Relaxed structures from a DFT study of the reaction Si-H + HBr → Si-Br + H2 of one molecule with one Si-H bond in hydrogenated amorphous silicon carbonitride (SiCN:H) with 39% H (modelled as Si36N22C28H54)

They can include metastable forms, forms that only their symmetry keeps from distorting, and reference structures, such as a clean host or a free molecule. Many lattices were held, and may come from another functional. Learned potentials proposed many of the starting structures, and made any amorphous part.

A cell of the film with the gas or its products, at a minimum along the reaction's path (1 Br, 28 C, 55 H, 22 N and 36 Si atoms), relaxed in r2SCAN+rVV10:
142
Lattice="11.2505 -0.0813 -0.3651 -0.0861 11.3931 0.3412 -0.3669 0.3356 11.7494" pbc="T T T"
Si 7.045 0.375 -0.113
H 10.357 3.999 -0.106
H 9.083 2.809 0.118
Si 10.948 8.025 0.102
H 6.04 1.411 0.248
C 9.316 3.879 0.194
H 3.6 0.672 0.286
H 0.15 5.875 0.269
Si 3.994 6.308 0.32
Si 2.507 8.665 0.331
Si 5.413 8.984 0.351
H 9.246 9.589 0.426
N 9.452 8.627 0.668
N 0.975 9.255 0.843
Si 8.132 7.502 0.912
N 2.6 7.085 1.01
N -0.034 6.465 1.081
N 3.901 9.402 1.146
H 9.217 4.177 1.24
H 6.014 5.159 1.266
C 6.593 8.336 1.629
C 5.158 5.691 1.698
H 8.833 11.154 1.704
C 7.752 11.293 1.827
H 9.639 6.202 2.023
Si 1.334 6.682 2.119
H 7.731 0.767 2.153
H 4.572 4.947 2.257
N 8.71 6.561 2.264
Si 0.91 9.54 2.534
Si 7.087 9.789 2.746
Si 5.725 7.087 2.833
H 9.307 9.335 2.775
H -0.083 10.606 2.764
Si 3.927 9.303 2.92
H 10.968 4.58 2.988
N 0.527 7.948 3.092
H 1.995 1.111 3.248
N 2.12 5.668 3.243
H 4.146 2.973 3.358
N 2.388 9.918 3.367
H 5.263 11.349 3.362
H 9.685 1.039 3.525
C 5.419 10.275 3.548
H 9.371 4.162 3.59
H 1.759 4.8 3.634
N 4.201 7.659 3.575
C 8.622 9.21 3.633
Si 8.575 7.345 3.836
C 10.438 4.175 3.852
H 10.752 3.138 3.984
N 6.894 6.971 4.14
C 1.853 0.898 4.313
H 5.283 2.031 4.353
C 4.426 2.718 4.388
Si 3.053 6.599 4.411
C 9.352 0.634 4.486
H 8.294 0.897 4.617
H 0.851 1.259 4.57
H 6.061 4.888 4.562
H 5.449 10.147 4.64
Si 0.312 7.978 4.805
Si 9.522 10.173 4.924
Si 1.794 10.491 4.91
H 6.508 6.943 5.078
C 10.014 6.966 5.098
H 9.908 1.144 5.283
Si 2.98 1.972 5.278
Si 4.97 4.257 5.317
C 0.083 9.809 5.303
Si 10.523 5.187 5.417
N 1.901 7.482 5.375
N 1.901 3.279 5.533
N 3.644 5.404 5.544
H 0.989 2.926 5.818
H 8.289 4.481 6.11
Si 2.315 4.632 6.475
H 7.907 9.277 6.545
C 9.284 4.465 6.577
C 8.988 9.492 6.591
C 2.43 9.996 6.594
H 6.412 2.946 6.748
N 0.754 5.278 6.711
H 5.022 10.71 6.713
N 3.544 1.361 6.839
H 9.534 3.416 6.799
Si 9.89 7.846 6.817
C 5.588 3.644 6.983
H 6.801 6.012 7.048
Si 2.118 8.098 6.969
Si 0.625 9.992 7.121
H 0.687 6.007 7.428
Si 3.722 11.008 7.391
H 8.928 0.582 7.541
H 4.258 7.479 7.623
Si 4.219 2.685 7.828
C 0.424 8.223 7.785
H 6.383 8.388 7.926
Si 6.348 4.991 8.05
C 3.033 4.15 8.122
N 9.003 7.052 8.13
Si 9.314 10.574 8.077
Si 9.191 5.323 8.215
C 3.315 7.44 8.189
H 6.402 11.179 8.425
H 2.158 3.794 8.691
C -0.066 10.672 8.715
H 10.513 5.07 8.939
N 6.048 8.595 8.867
H 6.045 1.761 8.992
Si 3.598 5.702 9.05
N 3.804 10.466 9.04
H 8.011 3.436 9.097
C 7.817 4.518 9.121
H 0.277 11.625 9.121
N 5.335 5.836 9.166
C 4.992 1.858 9.284
H 10.793 3.783 9.283
Si 3.497 8.764 9.541
Si 0.445 8.967 9.5
C 8.43 9.805 9.527
Si 6.619 10.147 9.467
Si 8.85 7.953 9.661
Br -0.144 2.47 10.03
Si 5.924 7.268 9.993
H 4.973 2.56 10.129
N 10.524 8.138 10.162
Si 4.249 11.624 10.272
N 1.965 8.947 10.351
H 8.943 10.291 10.364
H 2.574 1.761 10.574
H 7.677 1.348 10.727
C 2.995 5.409 10.808
Si 7.683 5.095 10.895
H 1.897 5.385 10.858
C 7.623 7.01 10.875
C 2.917 0.813 11.006
H 3.332 4.379 11.007
C 4.514 7.955 10.973
C 5.731 10.721 11.055
H 1.965 11.542 11.383
H 6.388 4.619 11.451

A cell of the film with the gas or its products, at a minimum along the reaction's path (1 Br, 28 C, 55 H, 22 N and 36 Si atoms), relaxed in r2SCAN+rVV10:
142
Lattice="11.2505 -0.0813 -0.3651 -0.0861 11.3931 0.3412 -0.3669 0.3356 11.7494" pbc="T T T"
Si 7.034 0.341 -0.121
H 9.02 2.733 0.072
Si 10.934 7.994 0.107
H 3.557 0.794 0.203
H 6.046 1.397 0.233
H 0.159 5.85 0.237
C 9.056 3.799 0.328
H 10.099 4.107 0.343
Si 4.016 6.262 0.331
Si 2.497 8.627 0.326
Si 5.396 8.952 0.351
H 9.217 9.541 0.412
N 9.433 8.585 0.674
Si 8.114 7.459 0.911
N 0.968 9.214 0.851
N 2.587 7.026 0.967
N -0.043 6.425 1.06
N 3.883 9.369 1.145
H 8.644 3.926 1.334
H 6.019 5.136 1.306
C 6.58 8.307 1.629
C 5.164 5.673 1.732
H 8.825 11.118 1.692
C 7.745 11.262 1.819
H 9.595 6.116 2.027
H 7.73 0.737 2.143
Si 1.323 6.643 2.1
H 4.566 4.931 2.28
N 8.684 6.516 2.266
Si 0.898 9.504 2.537
Si 7.077 9.759 2.74
H 9.302 9.307 2.78
H -0.1 10.567 2.759
Si 5.716 7.069 2.851
Si 3.913 9.283 2.919
H 10.963 4.524 2.964
N 0.521 7.909 3.088
H 1.933 1.088 3.249
N 2.111 5.645 3.237
H 4.118 2.933 3.328
H 5.257 11.327 3.345
N 2.373 9.896 3.369
C 5.409 10.254 3.538
H 9.62 0.979 3.575
H 9.365 4.11 3.562
H 1.766 4.766 3.62
N 4.184 7.642 3.575
C 8.608 9.171 3.629
C 10.431 4.123 3.828
Si 8.562 7.308 3.838
H 10.742 3.086 3.964
N 6.881 6.955 4.158
C 1.817 0.87 4.316
H 5.264 2.002 4.323
C 4.403 2.684 4.359
Si 3.037 6.579 4.407
C 9.303 0.567 4.538
H 6.043 4.852 4.531
H 0.82 1.227 4.6
H 5.439 10.135 4.631
H 8.244 0.818 4.686
Si 0.302 7.94 4.802
Si 9.496 10.107 4.941
Si 1.77 10.463 4.907
H 6.502 6.914 5.099
C 10.007 6.917 5.092
H 9.868 1.079 5.328
Si 2.963 1.943 5.261
Si 4.948 4.226 5.284
C 0.061 9.773 5.295
Si 10.51 5.138 5.391
N 1.892 7.461 5.379
N 1.894 3.256 5.514
N 3.634 5.379 5.528
H 0.979 2.909 5.794
H 8.254 4.541 6.026
C 9.231 4.407 6.516
Si 2.306 4.609 6.459
H 7.882 9.17 6.543
H 9.398 3.329 6.649
C 8.963 9.385 6.604
C 2.408 9.978 6.592
H 6.396 2.932 6.726
N 0.743 5.254 6.672
H 5.006 10.685 6.7
N 3.528 1.337 6.824
Si 9.904 7.758 6.834
C 5.561 3.621 6.95
H 6.815 5.983 7.02
Si 2.098 8.079 6.976
Si 0.598 9.981 7.114
H 0.669 5.954 7.415
Si 3.707 10.986 7.379
H 8.852 0.496 7.519
H 4.224 7.435 7.639
Si 4.203 2.662 7.811
C 0.409 8.231 7.785
H 6.297 8.386 7.895
Si 6.309 4.974 8.011
C 3.015 4.125 8.11
Si 9.269 10.499 8.068
Si 9.149 5.141 8.209
N 9.106 6.885 8.177
C 3.281 7.409 8.204
H 6.401 11.156 8.43
H 2.131 3.776 8.669
C -0.109 10.675 8.703
H 0.272 0.252 8.776
N 6.007 8.576 8.853
H 6.032 1.726 8.971
N 3.796 10.445 9.027
H 7.872 3.361 9.108
C 7.728 4.45 9.11
Si 3.584 5.658 9.064
N 5.315 5.842 9.109
C 4.981 1.834 9.266
Br 10.856 4.055 9.33
Si 3.484 8.746 9.538
Si 0.426 8.983 9.503
C 8.399 9.722 9.518
Si 6.596 10.112 9.465
H 0.882 6.222 9.683
Si 8.856 7.867 9.667
H 1.352 6.697 10.006
Si 5.903 7.245 9.971
H 4.971 2.538 10.108
N 10.509 8.156 10.169
N 1.953 8.967 10.348
Si 4.227 11.606 10.259
H 2.469 1.696 10.438
H 8.928 10.199 10.35
H 7.672 1.294 10.708
Si 7.572 5.041 10.886
C 3.192 5.251 10.87
C 7.596 6.96 10.869
C 2.869 0.811 10.955
H 3.86 4.387 11.024
H 2.17 4.894 11.026
C 4.501 7.923 10.971
C 5.705 10.695 11.052
H 6.221 4.627 11.349
H 1.958 11.501 11.416

A cell of the film after the reaction, with the volatile product taken out (1 Br, 28 C, 53 H, 22 N and 36 Si atoms), relaxed in r2SCAN+rVV10:
140
Lattice="11.2505 -0.0813 -0.3651 -0.0861 11.3931 0.3412 -0.3669 0.3356 11.7494" pbc="T T T"
Si 7.025 0.339 -0.121
H 9.029 2.726 0.064
Si 10.932 7.978 0.104
H 3.536 0.77 0.201
H 6.033 1.389 0.237
H 0.141 5.835 0.248
C 9.074 3.79 0.33
H 10.118 4.093 0.341
Si 4.004 6.267 0.322
Si 2.492 8.617 0.326
Si 5.394 8.949 0.346
H 9.225 9.537 0.415
N 9.433 8.578 0.667
N 0.962 9.207 0.843
Si 8.111 7.457 0.909
N 2.591 7.031 0.992
N -0.045 6.417 1.07
N 3.88 9.367 1.139
H 8.67 3.906 1.341
H 6.011 5.123 1.29
C 6.577 8.303 1.624
C 5.155 5.662 1.714
H 8.819 11.113 1.688
C 7.739 11.257 1.816
H 9.596 6.121 2.022
H 7.726 0.732 2.141
Si 1.32 6.636 2.107
H 4.557 4.924 2.267
N 8.681 6.514 2.263
Si 0.894 9.496 2.532
Si 7.073 9.754 2.738
Si 5.713 7.06 2.839
H 9.296 9.3 2.775
H -0.102 10.561 2.758
Si 3.91 9.273 2.913
H 10.935 4.525 2.973
N 0.515 7.904 3.088
H 1.952 1.07 3.241
N 2.108 5.634 3.241
H 4.149 2.92 3.33
H 5.25 11.32 3.344
N 2.37 9.882 3.364
H 9.644 0.986 3.546
C 5.404 10.247 3.536
H 9.343 4.109 3.587
H 1.762 4.757 3.627
N 4.186 7.633 3.57
C 8.606 9.17 3.627
C 10.411 4.124 3.843
Si 8.559 7.305 3.834
H 10.725 3.086 3.976
N 6.877 6.945 4.148
C 1.832 0.857 4.309
H 5.289 1.991 4.333
C 4.427 2.67 4.363
Si 3.042 6.57 4.402
C 9.318 0.579 4.508
H 6.068 4.837 4.541
H 8.26 0.836 4.647
H 0.836 1.222 4.588
H 5.433 10.126 4.629
Si 0.299 7.935 4.801
Si 9.499 10.118 4.93
Si 1.771 10.451 4.906
H 6.493 6.918 5.087
C 9.999 6.919 5.093
H 9.879 1.091 5.301
Si 2.979 1.929 5.254
Si 4.967 4.215 5.289
C 0.062 9.768 5.3
Si 10.515 5.142 5.401
N 1.892 7.454 5.37
N 1.912 3.246 5.494
N 3.65 5.371 5.522
H 0.99 2.907 5.758
H 8.293 4.443 6.108
Si 2.32 4.596 6.444
H 7.883 9.203 6.543
C 9.288 4.409 6.578
C 8.964 9.418 6.596
C 2.407 9.964 6.591
H 6.406 2.912 6.733
N 0.762 5.247 6.651
H 5.006 10.665 6.704
N 3.534 1.323 6.821
H 9.53 3.354 6.774
Si 9.885 7.78 6.823
C 5.575 3.604 6.959
H 6.814 5.962 7.023
Si 2.094 8.064 6.968
Si 0.603 9.966 7.121
H 0.68 5.902 7.432
Si 3.707 10.97 7.379
H 8.884 0.516 7.538
H 4.226 7.435 7.619
Si 4.208 2.649 7.809
C 0.405 8.202 7.783
H 6.333 8.37 7.905
Si 6.322 4.957 8.024
C 3.022 4.113 8.099
Si 9.282 10.51 8.074
Si 9.158 5.226 8.23
N 9.033 6.955 8.151
C 3.285 7.403 8.189
H 6.392 11.15 8.427
H 2.138 3.764 8.656
C -0.097 10.649 8.716
N 6.02 8.566 8.855
H 6.025 1.726 8.996
Si 3.579 5.661 9.044
N 3.787 10.43 9.028
H 7.944 3.376 9.103
C 7.764 4.46 9.121
N 5.315 5.822 9.12
H 0.217 11.609 9.14
C 4.969 1.826 9.274
Si 3.477 8.728 9.536
Si 0.426 8.938 9.502
C 8.403 9.742 9.526
Si 6.595 10.111 9.465
Si 8.84 7.889 9.667
Br -0.246 4.666 9.776
Si 5.903 7.236 9.975
H 4.941 2.529 10.117
N 10.505 8.117 10.164
N 1.948 8.917 10.347
Si 4.218 11.593 10.258
H 2.454 1.676 10.434
H 8.926 10.226 10.358
H 7.658 1.299 10.71
C 3.078 5.325 10.83
Si 7.587 5.04 10.897
H 2.002 5.172 10.946
C 7.594 6.959 10.871
C 2.854 0.791 10.95
H 3.556 4.348 11.005
C 4.501 7.92 10.967
C 5.7 10.692 11.05
H 6.237 4.616 11.354
H 1.944 11.479 11.405

A cell of the film after the reaction, with the volatile product taken out (1 Br, 28 C, 53 H, 22 N and 36 Si atoms), relaxed in r2SCAN+rVV10:
140
Lattice="11.2505 -0.0813 -0.3651 -0.0861 11.3931 0.3412 -0.3669 0.3356 11.7494" pbc="T T T"
Si 7.024 0.337 -0.123
H 8.957 2.72 0.117
Si 10.93 7.976 0.103
H 3.536 0.778 0.198
H 6.034 1.39 0.233
C 9.078 3.79 0.327
H 10.139 4.026 0.275
H 0.134 5.831 0.25
Si 4.003 6.264 0.322
Si 2.49 8.615 0.325
Si 5.392 8.948 0.346
H 9.224 9.538 0.414
N 9.432 8.579 0.666
N 0.96 9.205 0.842
Si 8.11 7.458 0.908
N 2.588 7.028 0.989
N -0.049 6.415 1.071
N 3.878 9.365 1.138
H 8.729 3.979 1.346
H 6.008 5.119 1.292
C 6.575 8.303 1.624
C 5.154 5.661 1.716
H 8.817 11.113 1.688
C 7.737 11.257 1.815
H 9.597 6.127 2.021
H 7.723 0.733 2.139
Si 1.318 6.634 2.106
H 4.555 4.924 2.27
N 8.681 6.515 2.262
Si 0.893 9.495 2.531
Si 7.071 9.754 2.738
Si 5.712 7.059 2.839
H 9.295 9.301 2.773
H -0.102 10.56 2.757
Si 3.909 9.273 2.912
H 10.94 4.515 2.971
N 0.514 7.903 3.087
H 1.957 1.067 3.238
N 2.106 5.633 3.24
H 4.152 2.918 3.329
H 5.248 11.32 3.344
N 2.368 9.881 3.363
H 9.644 0.986 3.545
C 5.402 10.247 3.535
H 9.344 4.111 3.582
H 1.763 4.755 3.625
N 4.185 7.632 3.568
C 8.605 9.17 3.626
C 10.411 4.121 3.841
Si 8.558 7.306 3.833
H 10.718 3.082 3.979
N 6.876 6.946 4.148
C 1.833 0.857 4.305
H 5.291 1.99 4.335
C 4.428 2.67 4.363
Si 3.041 6.569 4.401
C 9.318 0.578 4.507
H 6.067 4.838 4.541
H 8.26 0.837 4.646
H 0.838 1.223 4.581
H 5.43 10.124 4.628
Si 0.299 7.934 4.8
Si 9.499 10.118 4.929
Si 1.771 10.451 4.905
H 6.492 6.918 5.087
C 9.999 6.918 5.091
H 9.88 1.09 5.3
Si 2.98 1.928 5.252
Si 4.967 4.215 5.289
C 0.061 9.767 5.299
Si 10.514 5.142 5.398
N 1.892 7.453 5.369
N 1.913 3.245 5.491
N 3.649 5.371 5.52
H 0.991 2.906 5.756
H 8.286 4.474 6.095
Si 2.319 4.595 6.442
H 7.882 9.202 6.54
C 9.278 4.415 6.569
N 0.761 5.246 6.648
C 8.964 9.418 6.594
C 2.406 9.962 6.59
H 6.406 2.913 6.732
H 5.005 10.663 6.703
N 3.534 1.322 6.82
H 9.498 3.353 6.754
Si 9.884 7.779 6.821
C 5.574 3.604 6.959
H 6.811 5.964 7.027
Si 2.094 8.063 6.967
Si 0.602 9.962 7.12
H 0.682 5.908 7.424
Si 3.705 10.969 7.379
H 8.883 0.515 7.535
H 4.227 7.43 7.624
Si 4.207 2.648 7.808
C 0.404 8.199 7.782
H 6.33 8.367 7.904
Si 6.32 4.956 8.025
C 3.02 4.112 8.098
N 9.031 6.955 8.148
Si 9.28 10.509 8.072
Si 9.156 5.224 8.225
C 3.284 7.4 8.191
H 6.389 11.148 8.425
H 2.135 3.761 8.653
C -0.099 10.647 8.715
N 6.017 8.565 8.854
H 6.024 1.728 8.997
Si 3.578 5.657 9.046
N 3.785 10.428 9.028
H 7.943 3.374 9.102
C 7.765 4.459 9.12
N 5.313 5.819 9.122
H 0.217 11.607 9.137
C 4.966 1.826 9.274
Si 3.476 8.726 9.536
Si 0.425 8.937 9.501
C 8.401 9.742 9.524
Si 6.593 10.109 9.463
Si 8.839 7.888 9.665
Br -0.239 4.67 9.761
Si 5.901 7.234 9.974
H 4.936 2.529 10.116
N 10.504 8.117 10.163
N 1.946 8.917 10.346
Si 4.216 11.592 10.258
H 2.449 1.672 10.428
H 8.923 10.225 10.356
H 7.659 1.294 10.707
C 3.088 5.314 10.835
C 2.852 0.791 10.95
Si 7.59 5.041 10.896
C 7.594 6.959 10.87
H 3.587 4.346 11.007
H 2.016 5.138 10.961
C 4.5 7.918 10.967
C 5.699 10.691 11.049
H 6.243 4.617 11.36
H 1.944 11.478 11.411

A cell of the film with the gas or its products, at a minimum along the reaction's path (1 Br, 28 C, 55 H, 22 N and 36 Si atoms), relaxed in r2SCAN+rVV10:
142
Lattice="11.5693 0.2679 -0.4327 0.2692 11.4984 0.0281 -0.4302 0.0328 11.6362" pbc="T T T"
C 7.876 11.077 0.074
H 8.263 3.398 0.231
Si 8.819 0.992 0.275
C 5.388 6.907 0.3
N 4.965 2.998 0.357
H 10.69 5.882 0.444
H 0.41 3.465 0.52
H 0.539 5.377 0.637
C 0.188 2.425 0.742
Br 9.279 6.211 0.705
H 11.417 8.472 0.698
H 3.568 9.752 0.669
C 8.015 2.598 0.944
Si 3.425 3.686 0.919
Si 3.688 6.802 1.05
H 4.788 10.832 1.044
H 11.023 2.727 1.112
H 6.151 6.842 1.085
C 0.738 8.847 1.098
C 5.057 0.267 1.203
Si 1.771 1.518 1.157
Si 0.356 10.679 1.162
C 10.174 0.302 1.516
Si 6.285 3.09 1.519
H 8.591 2.865 1.849
Si 6.985 11.033 1.778
N 1.791 11.43 1.81
H 10.713 1.199 1.852
H 6.44 4.521 1.897
C 3.369 5.208 1.931
C 2.909 2.416 2.239
H 4.076 8.924 2.275
H 4.286 5.057 2.528
H 11.548 6.9 2.482
C 3.477 8.024 2.462
Si 4.319 1.255 2.572
Si 1.664 8.443 2.682
N 6.282 9.785 2.816
N 7.793 0.369 2.928
N 5.725 2.221 2.942
H 6.875 8.995 3.077
Si 9.689 11.265 3.191
H 9.64 9.778 3.262
Si 2.126 5.475 3.405
C 0.932 6.898 3.382
Si 2.123 11.326 3.49
H 5.644 6.747 3.631
N 1.469 9.772 3.79
Si 2.092 2.649 3.878
N 1.147 4.101 3.877
C 3.926 11.578 3.906
Si 6.88 1.433 3.962
Si 4.311 7.309 4.011
N 1.044 1.254 4.106
H 7.365 3.607 4.201
Si 5.349 10.37 4.214
H 0.72 7.038 4.453
N 7.733 2.755 4.623
H 10.766 5.709 4.635
N 3.354 5.9 4.62
H 1.175 9.489 4.712
N 10.546 11.714 4.758
Si 11.379 1.571 4.868
N 10.505 3.075 4.883
H 5.461 4.392 4.955
C 5.917 0.371 5.135
C 4.755 8.79 5.142
Si -0.017 4.206 5.211
H 9.559 8.622 5.225
Si 4.168 1.053 5.437
C 3.232 2.763 5.413
Si 4.076 4.518 5.475
H 8.579 5.576 5.516
H 3.875 9.085 5.733
Si 8.963 3.118 5.76
H 5.519 8.453 5.86
H 8.357 9.741 5.888
H 6.52 0.211 6.036
C 9.349 9.303 6.056
H 1.544 10.136 6.205
Si 10.668 10.616 6.197
C 8.673 4.865 6.344
H 0.814 8.511 6.278
N 0.94 4.203 6.662
C 0.807 9.512 6.733
N 0.741 1.435 6.771
Si 1.908 2.767 6.846
H 1.504 5.047 6.784
N 3.819 0.274 6.925
H 7.738 4.895 6.917
H 9.479 5.215 7
H 9.308 8.709 6.974
H 4.518 10.848 6.986
N 8.535 2.084 7.146
N 4.074 4.925 7.154
H 7.576 2.431 7.294
H 4.198 5.898 7.416
H 7.192 10.985 7.928
C 10.64 11.486 7.886
H 5.505 2.887 7.955
Si 0.338 0.824 8.323
H 2.9 8.634 8.282
Si 8.816 0.907 8.388
Si 4.324 3.715 8.363
Si 1.678 9.489 8.383
Si 3.302 0.765 8.474
C 2.819 2.602 8.46
H 0.534 6.026 8.732
N 7.76 11.316 8.704
H 11.125 4.953 8.92
C 2.059 11.25 8.869
H 9.286 8.595 9.162
H 5.584 1.096 9.299
H 10.748 6.636 9.377
Si 10.915 10.336 9.41
N 0.192 2.151 9.504
H 4.648 4.389 9.635
C -0.011 5.659 9.606
N 0.63 8.866 9.65
C 4.676 0.687 9.749
H 6.666 9.258 9.823
Si 1.788 2.674 10.027
C 9.416 9.353 9.95
H 5.171 11.126 9.975
C 9.002 1.652 10.146
H 8.524 2.641 10.057
Si 7.783 10.212 10.085
Si 10.801 1.811 10.415
H 3.585 9.442 10.615
Si 1.917 11.25 10.698
H 9.667 8.793 10.857
N 2.006 4.056 11.095
Si 1.078 5.514 11.093
C 0.055 11.269 11.064
C 2.318 1.363 11.233
H 5.127 6.121 11.227
Si 1.373 8.506 11.214
H 6.622 11.663 11.237
C 2.766 9.71 11.291
Si 4.156 1.381 11.411
N 2.017 6.914 11.421
H 5.103 7.886 11.405

A cell of the film with the gas or its products, at a minimum along the reaction's path (1 Br, 28 C, 55 H, 22 N and 36 Si atoms), relaxed in r2SCAN+rVV10:
142
Lattice="11.5693 0.2679 -0.4327 0.2692 11.4984 0.0281 -0.4302 0.0328 11.6362" pbc="T T T"
H 5.539 7.874 -0.12
C 7.876 11.066 0.091
Si 8.82 0.979 0.294
H 8.276 3.393 0.26
C 5.378 6.892 0.338
N 4.954 2.979 0.368
H 0.463 3.409 0.538
H 11.417 8.449 0.709
H 3.568 9.738 0.696
C 0.209 2.381 0.768
Si 3.406 3.663 0.931
C 8.014 2.589 0.967
H 4.793 10.805 1.044
H 11.041 2.718 1.133
Si 3.681 6.769 1.092
H 6.143 6.754 1.109
C 0.726 8.835 1.133
C 5.056 0.24 1.211
Si 1.775 1.472 1.176
H 8.59 7.686 1.177
Si 0.353 10.66 1.184
C 10.172 0.284 1.539
Si 6.273 3.068 1.533
H 8.854 8.256 1.582
Si 6.983 11.007 1.79
N 1.802 11.385 1.83
H 10.709 1.181 1.879
H 8.578 2.841 1.884
H 6.422 4.498 1.919
C 3.367 5.171 1.954
C 2.911 2.378 2.247
H 4.056 8.894 2.308
H 11.559 6.837 2.394
C 3.459 7.992 2.494
Si 4.317 1.22 2.582
H 4.277 5.007 2.558
Si 1.645 8.407 2.709
N 6.28 9.753 2.823
N 7.791 0.342 2.944
N 5.72 2.189 2.951
H 6.862 8.952 3.07
Si 9.684 11.232 3.207
H 9.63 9.744 3.272
Si 2.107 5.435 3.405
C 0.901 6.847 3.366
Si 2.125 11.28 3.51
H 5.617 6.701 3.661
N 1.131 4.048 3.84
N 1.463 9.732 3.823
Si 2.087 2.605 3.877
C 3.927 11.538 3.916
Si 6.872 1.402 3.974
Si 4.286 7.272 4.039
N 1.044 1.208 4.12
Si 5.349 10.331 4.224
H 7.307 3.583 4.259
H 0.624 6.967 4.423
N 7.707 2.729 4.648
H 10.735 5.633 4.603
N 3.321 5.862 4.638
H 1.154 9.46 4.743
N 10.543 11.657 4.776
Si 11.373 1.514 4.877
N 10.482 3.005 4.865
H 5.438 4.362 4.918
C 5.915 0.332 5.146
Si -0.043 4.132 5.161
C 4.75 8.755 5.162
H 9.538 8.583 5.255
Si 4.168 1.013 5.445
C 3.23 2.717 5.413
Si 4.064 4.475 5.469
H 8.623 5.547 5.562
Si 8.956 3.072 5.768
H 3.875 9.062 5.755
H 5.516 8.418 5.878
H 8.344 9.712 5.914
H 6.522 0.175 6.045
C 9.331 9.266 6.085
H 1.535 10.068 6.233
Si 10.659 10.57 6.225
H 0.798 8.448 6.329
C 8.697 4.816 6.375
N 0.934 4.124 6.584
H 1.487 4.977 6.68
N 0.731 1.382 6.78
Si 1.901 2.709 6.832
C 0.795 9.457 6.769
N 3.814 0.242 6.938
H 7.758 4.85 6.941
H 9.501 5.136 7.048
H 9.281 8.673 7.004
H 4.515 10.817 7.004
N 8.527 2.032 7.148
N 4.095 4.88 7.147
H 7.559 2.36 7.276
H 4.26 5.85 7.399
H 7.193 10.955 7.948
C 10.635 11.451 7.91
H 5.506 2.846 8.002
Si 0.33 0.789 8.34
H 2.893 8.601 8.322
Si 8.813 0.877 8.409
Si 4.317 3.679 8.369
Si 1.672 9.457 8.416
Si 3.296 0.736 8.486
C 2.806 2.574 8.459
H 1.882 5.891 8.464
H 0.405 4.904 8.579
N 7.755 11.29 8.726
H 0.32 6.662 8.832
C 2.055 11.22 8.887
C 0.928 5.768 8.992
H 9.297 8.556 9.211
H 5.582 1.061 9.31
Si 10.907 10.313 9.442
N 0.184 2.126 9.512
H 4.614 4.374 9.638
N 0.626 8.849 9.693
C 4.67 0.662 9.76
H 6.662 9.235 9.857
Si 1.778 2.644 10.034
C 9.411 9.331 9.984
H 5.159 11.101 9.993
H 8.527 2.624 10.071
Si 7.781 10.191 10.109
C 9.001 1.634 10.165
Si 10.801 1.796 10.436
H 3.574 9.407 10.644
Si 1.911 11.224 10.716
Si 1.227 5.554 10.78
H 9.674 8.785 10.895
N 1.989 4.042 11.102
Br 10.62 5.895 11.136
C 0.051 11.25 11.085
C 2.315 1.34 11.245
H 5.095 6.158 11.206
Si 1.361 8.492 11.263
C 2.76 9.689 11.322
H 6.623 11.654 11.252
Si 4.153 1.36 11.421
N 2.006 6.895 11.481
